Relaxed structures from a DFT study of SF4 adsorbed on bare C54-TiSi2(001)

They can include metastable forms and reference structures, such as a clean host or a free molecule. Learned potentials proposed many of the starting structures, and made any amorphous part.

A slab (4 F, 1 S, 64 Si and 32 Ti atoms), relaxed in r2SCAN+rVV10 with the first 48 atoms held:
101
Lattice="12.5473 0 0 -1.763 12.492 0 0 0 27" pbc="T T F"
Si 4.962 0.254 5
Ti 2.242 0.781 5
Si 12.07 1.307 5
Si 9.447 1.816 5
Ti 6.727 2.342 5
Si 4.008 2.869 5
Si 1.384 3.377 5
Ti 11.212 3.904 5
Si 8.493 4.43 5
Si 5.869 4.939 5
Ti 3.15 5.465 5
Si 0.43 5.992 5
Si 10.354 6.5 5
Ti 7.635 7.027 5
Si 4.915 7.553 5
Si 2.292 8.062 5
Ti -0.428 8.588 5
Si 9.4 9.115 5
Si 6.776 9.623 5
Ti 4.057 10.15 5
Si 1.337 10.676 5
Si -1.286 11.184 5
Ti 8.542 11.711 5
Si 5.822 12.238 5
Ti 0 0 7.127
Si 9.828 0.527 7.127
Si 7.204 1.035 7.127
Ti 4.485 1.562 7.127
Si 1.765 2.088 7.127
Si 11.689 2.596 7.127
Ti 8.97 3.123 7.127
Si 6.25 3.65 7.127
Si 3.627 4.158 7.127
Ti 0.907 4.684 7.127
Si 10.735 5.211 7.127
Si 8.112 5.719 7.127
Ti 5.392 6.246 7.127
Si 2.673 6.773 7.127
Si 0.049 7.281 7.127
Ti 9.877 7.808 7.127
Si 7.157 8.334 7.127
Si 4.534 8.842 7.127
Ti 1.815 9.369 7.127
Si -0.905 9.896 7.127
Si 9.019 10.404 7.127
Ti 6.299 10.931 7.127
Si 3.58 11.457 7.127
Si 0.956 11.965 7.127
Ti 6.295 0.002 9.24
Si 8.068 2.045 9.243
Si 6.293 7.325 9.243
Ti 8.065 9.368 9.24
Si 2.709 10.46 9.242
Si 9.889 11.403 9.242
Si 3.543 0.558 9.285
Si 0.92 1.059 9.305
Si 5.426 2.538 9.285
Ti 2.713 3.119 9.275
Si 0.005 3.625 9.298
Si 9.876 4.161 9.251
Ti 7.18 4.685 9.339
Si 4.484 5.21 9.251
Si 1.807 5.746 9.296
Ti 11.647 6.251 9.274
Si 8.935 6.832 9.284
Si 0.893 8.311 9.304
Si 10.818 8.812 9.286
Si 5.35 9.945 9.28
Ti 0.025 10.931 9.284
Si 7.248 11.917 9.28
Ti 10.752 1.552 9.354
Ti 3.609 7.819 9.354
Si 2.53 4.56 11.316
Si 11.827 4.815 11.319
Si 3.13 9.378 11.331
Si 9.466 12.485 11.332
Ti 8.572 0.719 11.38
Si 3.26 1.81 11.4
Si 10.078 3.013 11.378
Si 7.623 3.119 11.384
Ti 5.078 3.899 11.363
Ti 9.28 5.472 11.363
Si 6.736 6.251 11.384
Si 4.281 6.357 11.379
Si 11.101 7.558 11.4
Ti 5.788 8.651 11.38
Si 0.553 9.55 11.375
Ti 10.384 10.117 11.417
Ti 2.212 11.745 11.417
Si -0.504 12.312 11.376
Si 5.844 1.187 11.453
Si 8.516 8.183 11.453
Si 7.652 10.555 11.458
Si 4.944 11.307 11.457
Ti 0.458 2.374 11.624
Ti 1.357 6.998 11.622
S 0.907 4.691 12.907
F -0.117 1.948 13.295
F 1.936 7.43 13.291
F 2.07 4.574 14.194
F -0.244 4.819 14.202

A slab (4 F, 1 S, 64 Si and 32 Ti atoms), relaxed in r2SCAN+rVV10 with the first 48 atoms held:
101
Lattice="12.5473 0 0 -1.763 12.492 0 0 0 27" pbc="T T F"
Si 4.962 0.254 5
Ti 2.242 0.781 5
Si 12.07 1.307 5
Si 9.447 1.816 5
Ti 6.727 2.342 5
Si 4.008 2.869 5
Si 1.384 3.377 5
Ti 11.212 3.904 5
Si 8.493 4.43 5
Si 5.869 4.939 5
Ti 3.15 5.465 5
Si 0.43 5.992 5
Si 10.354 6.5 5
Ti 7.635 7.027 5
Si 4.915 7.553 5
Si 2.292 8.062 5
Ti -0.428 8.588 5
Si 9.4 9.115 5
Si 6.776 9.623 5
Ti 4.057 10.15 5
Si 1.337 10.676 5
Si -1.286 11.184 5
Ti 8.542 11.711 5
Si 5.822 12.238 5
Ti 0 0 7.127
Si 9.828 0.527 7.127
Si 7.204 1.035 7.127
Ti 4.485 1.562 7.127
Si 1.765 2.088 7.127
Si 11.689 2.596 7.127
Ti 8.97 3.123 7.127
Si 6.25 3.65 7.127
Si 3.627 4.158 7.127
Ti 0.907 4.684 7.127
Si 10.735 5.211 7.127
Si 8.112 5.719 7.127
Ti 5.392 6.246 7.127
Si 2.673 6.773 7.127
Si 0.049 7.281 7.127
Ti 9.877 7.808 7.127
Si 7.157 8.334 7.127
Si 4.534 8.842 7.127
Ti 1.815 9.369 7.127
Si -0.905 9.896 7.127
Si 9.019 10.404 7.127
Ti 6.299 10.931 7.127
Si 3.58 11.457 7.127
Si 0.956 11.965 7.127
Si 8.062 2.054 9.239
Si 9.886 4.168 9.241
Si 6.292 7.324 9.236
Ti 8.077 9.362 9.236
Si 2.717 10.437 9.23
Si 9.887 11.389 9.237
Ti 6.275 0.014 9.27
Si 3.555 0.554 9.267
Si 0.908 1.039 9.299
Si 5.412 2.594 9.297
Si 0.023 3.66 9.328
Ti 7.194 4.69 9.343
Si 4.48 5.202 9.267
Si 1.777 5.758 9.303
Ti 11.658 6.254 9.268
Si 8.939 6.823 9.282
Ti 3.604 7.83 9.311
Si 0.89 8.331 9.293
Si 10.825 8.805 9.289
Si 5.356 9.927 9.265
Ti 0.027 10.935 9.266
Si 7.244 11.917 9.279
Ti 10.755 1.541 9.351
Ti 2.696 3.111 9.381
Si 10.143 3.02 11.346
Si 7.656 3.129 11.342
Si 2.47 4.649 11.334
Si 6.747 6.251 11.345
Si 3.131 9.337 11.307
Si 9.484 12.471 11.325
Ti 8.554 0.728 11.373
Si 5.686 1.317 11.389
Si 11.827 4.896 11.376
Ti 9.308 5.47 11.366
Si 4.236 6.439 11.354
Si 11.121 7.516 11.418
Si 8.536 8.169 11.441
Ti 5.81 8.632 11.389
Si 0.529 9.598 11.363
Ti 10.384 10.102 11.419
Si 7.652 10.57 11.442
Si 5.035 11.189 11.377
Ti 2.245 11.725 11.363
Si -0.445 12.306 11.38
Si 3.121 1.688 11.565
Ti 0.328 2.337 11.585
Ti 5.05 3.96 11.582
Ti 1.373 7.078 11.59
S 0.874 4.704 12.869
F 2.898 2.124 13.132
F -0.205 1.968 13.29
F 1.835 7.473 13.306
F 5.199 3.987 13.368

A slab (4 F, 1 S, 64 Si and 32 Ti atoms), relaxed in r2SCAN+rVV10 with the first 48 atoms held:
101
Lattice="12.5473 0 0 -1.763 12.492 0 0 0 27" pbc="T T F"
Si 4.962 0.254 5
Ti 2.242 0.781 5
Si 12.07 1.307 5
Si 9.447 1.816 5
Ti 6.727 2.342 5
Si 4.008 2.869 5
Si 1.384 3.377 5
Ti 11.212 3.904 5
Si 8.493 4.43 5
Si 5.869 4.939 5
Ti 3.15 5.465 5
Si 0.43 5.992 5
Si 10.354 6.5 5
Ti 7.635 7.027 5
Si 4.915 7.553 5
Si 2.292 8.062 5
Ti -0.428 8.588 5
Si 9.4 9.115 5
Si 6.776 9.623 5
Ti 4.057 10.15 5
Si 1.337 10.676 5
Si -1.286 11.184 5
Ti 8.542 11.711 5
Si 5.822 12.238 5
Ti 0 0 7.127
Si 9.828 0.527 7.127
Si 7.204 1.035 7.127
Ti 4.485 1.562 7.127
Si 1.765 2.088 7.127
Si 11.689 2.596 7.127
Ti 8.97 3.123 7.127
Si 6.25 3.65 7.127
Si 3.627 4.158 7.127
Ti 0.907 4.684 7.127
Si 10.735 5.211 7.127
Si 8.112 5.719 7.127
Ti 5.392 6.246 7.127
Si 2.673 6.773 7.127
Si 0.049 7.281 7.127
Ti 9.877 7.808 7.127
Si 7.157 8.334 7.127
Si 4.534 8.842 7.127
Ti 1.815 9.369 7.127
Si -0.905 9.896 7.127
Si 9.019 10.404 7.127
Ti 6.299 10.931 7.127
Si 3.58 11.457 7.127
Si 0.956 11.965 7.127
Si 3.579 0.496 9.234
Si 8.063 2.061 9.247
Si 9.877 4.184 9.247
Si 1.814 5.75 9.234
Ti 11.65 6.251 9.245
Si 6.289 7.335 9.245
Ti 8.088 9.369 9.242
Si 9.887 11.403 9.245
Ti 4.526 12.487 9.244
Si 0.934 1.042 9.319
Si 5.405 2.558 9.347
Ti 2.696 3.123 9.339
Si -0.012 3.689 9.347
Si 4.458 5.204 9.319
Si 8.928 6.817 9.289
Ti 3.605 7.81 9.282
Si 0.872 8.345 9.257
Si 10.815 8.815 9.287
Si 5.362 9.923 9.286
Si 2.757 10.393 9.258
Ti 0.024 10.928 9.282
Si 7.249 11.922 9.289
Ti 10.771 1.565 9.37
Ti 7.169 4.681 9.37
Si 6.68 6.253 11.347
Si 9.497 12.484 11.347
Ti 8.566 0.74 11.385
Si 3.239 1.609 11.362
Si 7.694 3.143 11.354
Si 10.243 3.103 11.354
Si 2.149 4.636 11.363
Ti 9.373 5.505 11.385
Si 4.076 6.446 11.412
Ti 1.36 7.051 11.384
Si 11.205 7.489 11.411
Si 8.555 8.152 11.44
Ti 5.782 8.629 11.419
Si 3.084 9.184 11.364
Si 0.546 9.553 11.365
Ti 10.394 10.109 11.42
Si 7.621 10.587 11.44
Si 4.971 11.248 11.411
Ti 2.269 11.686 11.384
Si -0.448 12.291 11.412
Si 5.837 1.175 11.463
Si -0.446 5.072 11.464
Ti 0.464 2.354 11.647
Ti 4.925 3.89 11.647
S 2.697 3.122 13.007
F -0.127 2.208 13.352
F 5.519 4.039 13.352
F 3.102 2.051 14.28
F 2.293 4.187 14.283

A slab (4 F, 1 S, 64 Si and 32 Ti atoms), relaxed in r2SCAN+rVV10 with the first 48 atoms held:
101
Lattice="12.5473 0 0 -1.763 12.492 0 0 0 27" pbc="T T F"
Si 4.962 0.254 5
Ti 2.242 0.781 5
Si 12.07 1.307 5
Si 9.447 1.816 5
Ti 6.727 2.342 5
Si 4.008 2.869 5
Si 1.384 3.377 5
Ti 11.212 3.904 5
Si 8.493 4.43 5
Si 5.869 4.939 5
Ti 3.15 5.465 5
Si 0.43 5.992 5
Si 10.354 6.5 5
Ti 7.635 7.027 5
Si 4.915 7.553 5
Si 2.292 8.062 5
Ti -0.428 8.588 5
Si 9.4 9.115 5
Si 6.776 9.623 5
Ti 4.057 10.15 5
Si 1.337 10.676 5
Si -1.286 11.184 5
Ti 8.542 11.711 5
Si 5.822 12.238 5
Ti 0 0 7.127
Si 9.828 0.527 7.127
Si 7.204 1.035 7.127
Ti 4.485 1.562 7.127
Si 1.765 2.088 7.127
Si 11.689 2.596 7.127
Ti 8.97 3.123 7.127
Si 6.25 3.65 7.127
Si 3.627 4.158 7.127
Ti 0.907 4.684 7.127
Si 10.735 5.211 7.127
Si 8.112 5.719 7.127
Ti 5.392 6.246 7.127
Si 2.673 6.773 7.127
Si 0.049 7.281 7.127
Ti 9.877 7.808 7.127
Si 7.157 8.334 7.127
Si 4.534 8.842 7.127
Ti 1.815 9.369 7.127
Si -0.905 9.896 7.127
Si 9.019 10.404 7.127
Ti 6.299 10.931 7.127
Si 3.58 11.457 7.127
Si 0.956 11.965 7.127
Ti 6.273 0 9.247
Si 3.58 0.474 9.238
Ti 10.774 1.566 9.247
Si 0.002 3.613 9.235
Si 10.782 8.88 9.234
Ti 0.011 10.926 9.248
Si 7.206 12.016 9.239
Si 0.949 0.997 9.283
Si 8.037 2.104 9.267
Si 5.41 2.577 9.305
Ti 2.698 3.103 9.32
Si 9.895 4.133 9.308
Ti 7.185 4.684 9.312
Si 4.535 5.163 9.302
Si 1.808 5.736 9.27
Ti -0.882 6.246 9.341
Si 8.976 6.754 9.27
Si 6.251 7.328 9.303
Ti 3.6 7.808 9.313
Si 0.888 8.358 9.308
Ti 8.088 9.389 9.319
Si 5.374 9.916 9.305
Si 2.745 10.388 9.267
Si 9.836 11.497 9.283
Si 3.151 1.575 11.312
Si -0.419 4.704 11.322
Si 6.96 6.194 11.328
Si 3.825 6.298 11.327
Si 11.206 7.789 11.322
Si 7.633 10.914 11.313
Si 11.245 0.319 11.428
Ti 8.497 0.81 11.412
Si 5.777 1.282 11.385
Ti 0.477 2.306 11.391
Si 10.294 2.788 11.42
Si 7.672 3.265 11.372
Si 2.082 4.516 11.365
Si 8.703 7.976 11.366
Si 3.113 9.227 11.372
Si 0.493 9.696 11.418
Ti 10.306 10.187 11.39
Si 5.006 11.209 11.385
Ti 2.285 11.68 11.412
Si -0.466 12.178 11.426
Ti 4.899 3.843 11.593
Ti 9.497 5.459 11.593
Ti 1.288 7.032 11.594
Ti 5.884 8.651 11.592
S 5.392 6.238 12.876
F 4.499 3.437 13.318
F 6.267 9.049 13.322
F 9.618 5.441 13.382
F 1.172 7.05 13.383

A slab (4 F, 1 S, 64 Si and 32 Ti atoms), relaxed in r2SCAN+rVV10 with the first 48 atoms held:
101
Lattice="12.5473 0 0 -1.763 12.492 0 0 0 27" pbc="T T F"
Si 4.962 0.254 5
Ti 2.242 0.781 5
Si 12.07 1.307 5
Si 9.447 1.816 5
Ti 6.727 2.342 5
Si 4.008 2.869 5
Si 1.384 3.377 5
Ti 11.212 3.904 5
Si 8.493 4.43 5
Si 5.869 4.939 5
Ti 3.15 5.465 5
Si 0.43 5.992 5
Si 10.354 6.5 5
Ti 7.635 7.027 5
Si 4.915 7.553 5
Si 2.292 8.062 5
Ti -0.428 8.588 5
Si 9.4 9.115 5
Si 6.776 9.623 5
Ti 4.057 10.15 5
Si 1.337 10.676 5
Si -1.286 11.184 5
Ti 8.542 11.711 5
Si 5.822 12.238 5
Ti 0 0 7.127
Si 9.828 0.527 7.127
Si 7.204 1.035 7.127
Ti 4.485 1.562 7.127
Si 1.765 2.088 7.127
Si 11.689 2.596 7.127
Ti 8.97 3.123 7.127
Si 6.25 3.65 7.127
Si 3.627 4.158 7.127
Ti 0.907 4.684 7.127
Si 10.735 5.211 7.127
Si 8.112 5.719 7.127
Ti 5.392 6.246 7.127
Si 2.673 6.773 7.127
Si 0.049 7.281 7.127
Ti 9.877 7.808 7.127
Si 7.157 8.334 7.127
Si 4.534 8.842 7.127
Ti 1.815 9.369 7.127
Si -0.905 9.896 7.127
Si 9.019 10.404 7.127
Ti 6.299 10.931 7.127
Si 3.58 11.457 7.127
Si 0.956 11.965 7.127
Si 1.82 5.733 9.25
Ti 11.652 6.257 9.249
Ti 8.1 9.365 9.246
Si 3.571 0.496 9.28
Si 0.898 1.075 9.276
Ti 10.739 1.564 9.342
Si 8.058 2.079 9.261
Si 5.406 2.574 9.259
Si -0.032 3.693 9.316
Si 9.883 4.195 9.259
Ti 7.171 4.689 9.332
Si 4.463 5.231 9.26
Si 8.931 6.816 9.296
Si 6.324 7.309 9.256
Ti 3.601 7.812 9.29
Si 0.89 8.322 9.253
Si 10.821 8.808 9.292
Si 5.362 9.89 9.263
Si 2.745 10.411 9.292
Ti 0.022 10.934 9.311
Si 9.88 11.429 9.256
Si 7.24 11.909 9.282
Ti 4.527 12.485 9.311
Ti 2.704 3.114 9.361
Ti 4.986 3.929 11.338
Si 2.176 4.6 11.341
Si 0.509 9.464 11.349
Si -0.496 12.393 11.35
Si 11.243 0.055 11.37
Ti 8.564 0.742 11.366
Si 5.78 1.428 11.383
Si 3.25 1.699 11.447
Si 10.235 3.065 11.369
Si 7.7 3.203 11.402
Ti 9.372 5.51 11.405
Si 6.664 6.156 11.373
Si 4.121 6.412 11.394
Ti 1.384 7.034 11.402
Si 11.204 7.485 11.436
Ti 5.814 8.596 11.418
Si 3.101 9.173 11.385
Ti 10.384 10.127 11.405
Si 5.083 11.096 11.367
Si -0.457 5.062 11.452
Si 8.528 8.181 11.461
Si 7.675 10.565 11.459
Ti 0.408 2.378 11.558
Ti 2.242 11.691 11.591
F 0.643 2.373 13.397
F 2.115 11.794 13.415
S 2.992 1.865 13.997
F 2.906 3.439 14.273
F 4.535 1.764 14.395

A slab (4 F, 1 S, 64 Si and 32 Ti atoms), relaxed in r2SCAN+rVV10 with the first 48 atoms held:
101
Lattice="12.5473 0 0 -1.763 12.492 0 0 0 27" pbc="T T F"
Si 4.962 0.254 5
Ti 2.242 0.781 5
Si 12.07 1.307 5
Si 9.447 1.816 5
Ti 6.727 2.342 5
Si 4.008 2.869 5
Si 1.384 3.377 5
Ti 11.212 3.904 5
Si 8.493 4.43 5
Si 5.869 4.939 5
Ti 3.15 5.465 5
Si 0.43 5.992 5
Si 10.354 6.5 5
Ti 7.635 7.027 5
Si 4.915 7.553 5
Si 2.292 8.062 5
Ti -0.428 8.588 5
Si 9.4 9.115 5
Si 6.776 9.623 5
Ti 4.057 10.15 5
Si 1.337 10.676 5
Si -1.286 11.184 5
Ti 8.542 11.711 5
Si 5.822 12.238 5
Ti 0 0 7.127
Si 9.828 0.527 7.127
Si 7.204 1.035 7.127
Ti 4.485 1.562 7.127
Si 1.765 2.088 7.127
Si 11.689 2.596 7.127
Ti 8.97 3.123 7.127
Si 6.25 3.65 7.127
Si 3.627 4.158 7.127
Ti 0.907 4.684 7.127
Si 10.735 5.211 7.127
Si 8.112 5.719 7.127
Ti 5.392 6.246 7.127
Si 2.673 6.773 7.127
Si 0.049 7.281 7.127
Ti 9.877 7.808 7.127
Si 7.157 8.334 7.127
Si 4.534 8.842 7.127
Ti 1.815 9.369 7.127
Si -0.905 9.896 7.127
Si 9.019 10.404 7.127
Ti 6.299 10.931 7.127
Si 3.58 11.457 7.127
Si 0.956 11.965 7.127
Si 10.798 8.877 9.249
Ti 0.03 10.935 9.242
Si 3.543 0.508 9.254
Si 0.941 1.016 9.318
Ti 10.759 1.549 9.295
Si 8.094 2.048 9.26
Si 5.414 2.563 9.288
Ti 2.705 3.121 9.296
Si 0.017 3.611 9.273
Si 9.847 4.172 9.319
Si 4.45 5.23 9.281
Si 1.803 5.754 9.285
Ti 11.661 6.26 9.327
Si 8.956 6.782 9.287
Si 6.308 7.273 9.256
Ti 3.595 7.825 9.268
Si 0.875 8.361 9.318
Ti 8.078 9.363 9.275
Si 5.359 9.903 9.262
Si 2.736 10.419 9.256
Si 9.867 11.466 9.267
Si 7.245 11.932 9.255
Ti 4.517 12.469 9.263
Ti 7.18 4.682 9.387
Si 3.283 1.717 11.338
Si 7.426 3.072 11.321
Si 4.124 6.505 11.341
Si 11.154 7.763 11.335
Si 3.11 9.233 11.34
Si 11.326 0.169 11.353
Ti 8.532 0.714 11.394
Si 5.777 1.258 11.445
Si 10.545 3.001 11.355
Ti 4.933 3.898 11.431
Si 2.289 4.593 11.37
Si -0.242 4.83 11.356
Si 8.545 8.017 11.386
Ti 5.832 8.564 11.365
Si 0.465 9.699 11.424
Ti 10.306 10.175 11.412
Si 7.571 10.717 11.379
Si 5.022 11.121 11.386
Ti 2.278 11.706 11.423
Si -0.396 12.165 11.422
Si 6.658 6.079 11.507
Ti 0.561 2.343 11.626
Ti 9.5 5.547 11.564
Ti 1.344 7.063 11.616
S 8.961 2.668 12.888
F 6.207 5.115 12.898
F 0.668 2.285 13.415
F 9.546 5.643 13.356
F 1.312 7.125 13.407

A slab (4 F, 1 S, 64 Si and 32 Ti atoms), relaxed in rev-vdW-DF2 with the first 48 atoms held:
101
Lattice="12.6175 0 0 -1.7729 12.5619 0 0 0 27.1512" pbc="T T F"
Si 4.99 0.255 5.028
Ti 2.255 0.785 5.028
Si 12.138 1.314 5.028
Si 9.5 1.826 5.028
Ti 6.765 2.355 5.028
Si 4.03 2.885 5.028
Si 1.392 3.396 5.028
Ti 11.275 3.926 5.028
Si 8.541 4.455 5.028
Si 5.902 4.967 5.028
Ti 3.168 5.496 5.028
Si 0.432 6.026 5.028
Si 10.412 6.536 5.028
Ti 7.678 7.066 5.028
Si 4.942 7.595 5.028
Si 2.305 8.107 5.028
Ti -0.43 8.636 5.028
Si 9.453 9.166 5.028
Si 6.814 9.677 5.028
Ti 4.08 10.207 5.028
Si 1.344 10.736 5.028
Si -1.293 11.247 5.028
Ti 8.59 11.777 5.028
Si 5.855 12.306 5.028
Ti 0 0 7.167
Si 9.883 0.53 7.167
Si 7.244 1.041 7.167
Ti 4.51 1.571 7.167
Si 1.775 2.1 7.167
Si 11.755 2.611 7.167
Ti 9.02 3.141 7.167
Si 6.285 3.67 7.167
Si 3.647 4.181 7.167
Ti 0.912 4.71 7.167
Si 10.795 5.24 7.167
Si 8.157 5.751 7.167
Ti 5.422 6.281 7.167
Si 2.688 6.811 7.167
Si 0.049 7.322 7.167
Ti 9.932 7.852 7.167
Si 7.197 8.381 7.167
Si 4.559 8.892 7.167
Ti 1.825 9.421 7.167
Si -0.91 9.951 7.167
Si 9.069 10.462 7.167
Ti 6.334 10.992 7.167
Si 3.6 11.521 7.167
Si 0.961 12.032 7.167
Si 3.569 0.52 9.306
Ti 10.819 1.561 9.348
Si 8.151 2.061 9.314
Si 5.434 2.582 9.33
Ti 2.717 3.141 9.342
Si 0.023 3.638 9.325
Si 4.483 5.262 9.333
Si 1.807 5.784 9.339
Si 9.008 6.822 9.342
Si 6.337 7.314 9.3
Ti 3.615 7.868 9.315
Si 10.854 8.917 9.301
Ti 8.127 9.416 9.322
Si 5.4 9.952 9.309
Si 2.742 10.474 9.307
Ti 0.032 10.996 9.297
Si 9.934 11.533 9.318
Si 7.278 11.993 9.305
Ti 4.542 12.54 9.323
Si 0.937 1.03 9.367
Si 9.891 4.202 9.369
Ti 7.22 4.712 9.434
Ti 11.725 6.293 9.371
Si 0.89 8.399 9.368
Si 11.363 0.166 11.423
Ti 8.579 0.716 11.444
Si 3.288 1.74 11.408
Si 10.592 3.02 11.416
Si 7.486 3.114 11.381
Si 2.301 4.603 11.437
Si -0.255 4.868 11.425
Si 4.141 6.556 11.404
Si 11.222 7.79 11.403
Ti 5.875 8.603 11.417
Si 3.14 9.281 11.411
Si 7.626 10.769 11.446
Si 5.066 11.164 11.448
Si 5.801 1.298 11.495
Ti 4.959 3.926 11.486
Si 8.607 8.084 11.453
Si 0.483 9.738 11.482
Ti 10.371 10.229 11.458
Ti 2.293 11.776 11.463
Si -0.41 12.253 11.479
Ti 9.54 5.581 11.623
Si 6.697 6.104 11.565
Ti 0.552 2.361 11.679
Ti 1.355 7.095 11.674
S 9.004 2.652 12.965
F 6.159 5.07 12.96
F 9.592 5.671 13.426
F 0.641 2.299 13.481
F 1.33 7.16 13.476

A slab (4 F, 1 S, 64 Si and 32 Ti atoms), relaxed in vdW-DF2 with the first 48 atoms held:
101
Lattice="12.8861 0 0 -1.8106 12.8293 0 0 0 27.729" pbc="T T F"
Si 5.096 0.261 5.135
Ti 2.303 0.802 5.135
Si 12.396 1.342 5.135
Si 9.702 1.865 5.135
Ti 6.909 2.405 5.135
Si 4.116 2.946 5.135
Si 1.421 3.468 5.135
Ti 11.515 4.009 5.135
Si 8.722 4.55 5.135
Si 6.028 5.072 5.135
Ti 3.235 5.613 5.135
Si 0.442 6.154 5.135
Si 10.634 6.676 5.135
Ti 7.841 7.217 5.135
Si 5.048 7.757 5.135
Si 2.354 8.28 5.135
Ti -0.44 8.82 5.135
Si 9.654 9.361 5.135
Si 6.959 9.883 5.135
Ti 4.166 10.424 5.135
Si 1.373 10.964 5.135
Si -1.321 11.486 5.135
Ti 8.773 12.027 5.135
Si 5.979 12.568 5.135
Ti 0 0 7.319
Si 10.093 0.541 7.319
Si 7.399 1.063 7.319
Ti 4.606 1.604 7.319
Si 1.813 2.144 7.319
Si 12.005 2.666 7.319
Ti 9.212 3.207 7.319
Si 6.419 3.749 7.319
Si 3.725 4.27 7.319
Ti 0.931 4.811 7.319
Si 11.025 5.352 7.319
Si 8.331 5.873 7.319
Ti 5.538 6.415 7.319
Si 2.745 6.956 7.319
Si 0.05 7.478 7.319
Ti 10.144 8.019 7.319
Si 7.35 8.559 7.319
Si 4.656 9.081 7.319
Ti 1.864 9.622 7.319
Si -0.929 10.163 7.319
Si 9.262 10.685 7.319
Ti 6.469 11.226 7.319
Si 3.677 11.766 7.319
Si 0.982 12.288 7.319
Si 3.63 0.547 9.487
Ti 11.052 1.6 9.549
Si 8.342 2.112 9.504
Si 5.536 2.635 9.504
Ti 2.766 3.214 9.546
Si 0.031 3.723 9.51
Si 4.581 5.386 9.509
Si 1.834 5.908 9.524
Si 9.209 6.966 9.525
Si 6.473 7.451 9.465
Ti 3.686 8.041 9.524
Si 11.095 9.091 9.486
Ti 8.302 9.615 9.525
Si 5.52 10.156 9.489
Si 2.799 10.698 9.489
Ti 0.036 11.23 9.469
Si 10.156 11.796 9.503
Si 7.433 12.236 9.481
Ti 4.643 12.799 9.542
Si 0.961 1.027 9.584
Si 10.076 4.299 9.579
Ti 7.37 4.806 9.644
Ti -0.906 6.428 9.574
Si 0.903 8.603 9.574
Si 11.63 0.153 11.643
Ti 8.751 0.713 11.628
Si 3.356 1.76 11.639
Si 7.61 3.121 11.601
Si 10.823 3.143 11.644
Si 4.279 6.667 11.603
Si 11.461 7.983 11.637
Ti 6.038 8.755 11.583
Si 3.196 9.551 11.636
Ti 10.58 10.445 11.637
Ti 2.328 12.039 11.643
Si 5.853 1.4 11.699
Ti 5.053 4.017 11.67
Si 2.353 4.764 11.657
Si -0.216 4.948 11.655
Si 8.845 8.212 11.653
Si 0.463 9.998 11.746
Si 7.8 11.069 11.671
Si 5.251 11.288 11.695
Ti 9.765 5.735 11.846
Si 6.843 6.218 11.834
Si -0.412 12.404 11.764
Ti 0.549 2.416 11.875
Ti 1.373 7.245 11.874
S 9.172 2.666 13.188
F 6.236 5.109 13.209
F 0.685 2.317 13.707
F 9.831 5.754 13.683
F 1.409 7.369 13.708

A slab (4 F, 1 S, 64 Si and 32 Ti atoms), relaxed in optB88-vdW with the first 48 atoms held:
101
Lattice="12.6778 0 0 -1.7814 12.6219 0 0 0 27.2808" pbc="T T F"
Si 5.014 0.257 5.052
Ti 2.265 0.789 5.052
Si 12.195 1.321 5.052
Si 9.545 1.835 5.052
Ti 6.797 2.366 5.052
Si 4.05 2.899 5.052
Si 1.398 3.412 5.052
Ti 11.329 3.945 5.052
Si 8.581 4.476 5.052
Si 5.93 4.99 5.052
Ti 3.183 5.522 5.052
Si 0.434 6.054 5.052
Si 10.462 6.568 5.052
Ti 7.714 7.1 5.052
Si 4.966 7.632 5.052
Si 2.316 8.146 5.052
Ti -0.433 8.677 5.052
Si 9.498 9.21 5.052
Si 6.847 9.723 5.052
Ti 4.099 10.256 5.052
Si 1.351 10.787 5.052
Si -1.299 11.3 5.052
Ti 8.631 11.833 5.052
Si 5.883 12.365 5.052
Ti 0 0 7.201
Si 9.93 0.532 7.201
Si 7.279 1.046 7.201
Ti 4.532 1.578 7.201
Si 1.783 2.11 7.201
Si 11.811 2.623 7.201
Ti 9.063 3.156 7.201
Si 6.315 3.688 7.201
Si 3.665 4.201 7.201
Ti 0.916 4.733 7.201
Si 10.847 5.265 7.201
Si 8.196 5.779 7.201
Ti 5.448 6.311 7.201
Si 2.701 6.843 7.201
Si 0.049 7.357 7.201
Ti 9.98 7.889 7.201
Si 7.231 8.421 7.201
Si 4.581 8.934 7.201
Ti 1.834 9.466 7.201
Si -0.914 9.999 7.201
Si 9.113 10.512 7.201
Ti 6.364 11.045 7.201
Si 3.617 11.576 7.201
Si 0.966 12.089 7.201
Si 3.584 0.526 9.344
Si 6.368 7.343 9.333
Si 10.906 8.957 9.341
Si 5.428 9.996 9.345
Si 2.754 10.522 9.346
Ti 0.033 11.05 9.335
Si 7.313 12.048 9.342
Si 0.941 1.032 9.412
Ti 10.87 1.569 9.392
Si 8.196 2.073 9.355
Si 5.455 2.597 9.364
Ti 2.728 3.158 9.386
Si 0.025 3.658 9.364
Si 9.931 4.223 9.415
Si 4.505 5.291 9.372
Si 1.813 5.814 9.377
Ti 11.782 6.324 9.416
Si 9.055 6.852 9.379
Ti 3.631 7.907 9.359
Si 0.895 8.443 9.412
Ti 8.166 9.46 9.368
Si 9.984 11.593 9.358
Ti 4.563 12.597 9.374
Ti 7.255 4.732 9.481
Si 7.512 3.114 11.424
Si 4.169 6.583 11.446
Ti 5.911 8.634 11.446
Si 11.418 0.163 11.471
Ti 8.616 0.714 11.479
Si 5.803 1.335 11.531
Si 3.298 1.74 11.454
Si 10.646 3.047 11.463
Ti 4.98 3.947 11.519
Si 2.31 4.643 11.481
Si -0.246 4.885 11.471
Si 11.277 7.838 11.452
Si 8.661 8.104 11.491
Si 3.149 9.34 11.457
Si 0.481 9.792 11.533
Ti 10.418 10.279 11.493
Si 7.661 10.839 11.492
Si 5.111 11.18 11.495
Ti 2.303 11.835 11.495
Si -0.416 12.301 11.531
Si 6.731 6.128 11.619
Ti 0.552 2.374 11.72
Ti 9.594 5.618 11.667
Ti 1.359 7.13 11.716
S 9.041 2.656 13.003
F 6.188 5.091 13.002
F 0.647 2.309 13.525
F 9.65 5.687 13.474
F 1.346 7.203 13.522

The free adsorbate (4 F and 1 S atoms), relaxed in optB88-vdW:
5
pbc="F F F"
S 0.429 0.097 -0.013
F -0.286 -1.315 0.04
F -0.828 1.062 -0.007
F 0.302 0.035 -1.694
F 0.382 0.12 1.673
